Relaxed crystal structures

K4GeO4 (P-1), relaxed in r2SCAN:
{"group": "P-1", "cell": {"a": 6.317, "b": 6.415, "c": 9.315, "alpha": 72.4, "beta": 80.15, "gamma": 66.51}, "sites": [["K", "2i", 0.2173, 0.4644, 0.1253], ["K", "2i", 0.2463, 0.27, 0.5364], ["K", "2i", 0.2507, 0.9177, 0.3472], ["K", "2i", 0.2803, 0.0025, 0.9427], ["Ge", "2i", 0.2628, 0.658, 0.7488], ["O", "2i", 0.0434, 0.7929, 0.8766], ["O", "2i", 0.111, 0.6691, 0.6016], ["O", "2i", 0.4339, 0.3635, 0.84], ["O", "2i", 0.4419, 0.827, 0.6851]]}

Na4CO4 (P-1), relaxed in r2SCAN:
{"group": "P-1", "cell": {"a": 5.572, "b": 5.54, "c": 7.709, "alpha": 73.18, "beta": 82.05, "gamma": 62.54}, "sites": [["Na", "2i", 0.2399, 0.4323, 0.1338], ["Na", "2i", 0.2777, 0.2539, 0.5426], ["Na", "2i", 0.2063, 0.8724, 0.3632], ["Na", "2i", 0.2683, 0.0004, 0.9404], ["C", "2i", 0.2335, 0.6394, 0.7521], ["O", "2i", 0.0596, 0.7712, 0.8826], ["O", "2i", 0.0684, 0.6477, 0.6254], ["O", "2i", 0.4175, 0.3547, 0.8319], ["O", "2i", 0.3827, 0.7923, 0.666]]}

La4CO4 (R-3m), relaxed in r2SCAN:
{"group": "R-3m", "cell": {"a": 3.877, "c": 36.904}, "sites": [["La", "6c", 0, 0, 0.1237], ["La", "6c", 0, 0, 0.2928], ["C", "3a", 0, 0, 0], ["O", "6c", 0, 0, 0.4148], ["O", "6c", 0, 0, 0.191]]}

Al4SiO4 (Cmc21), relaxed in r2SCAN:
{"group": "Cmc2_1", "cell": {"a": 6.202, "b": 9.012, "c": 9.978}, "sites": [["Al", "8b", 0.294, 0.1561, 0], ["Al", "4a", 0, 0.0619, 0.327], ["Al", "4a", 0, 0.4488, 0.2401], ["Si", "4a", 0, 0.2129, 0.1301], ["O", "8b", 0.2595, 0.0371, 0.8525], ["O", "4a", 0, 0.7866, 0.9451], ["O", "4a", 0, 0.5743, 0.1047]]}
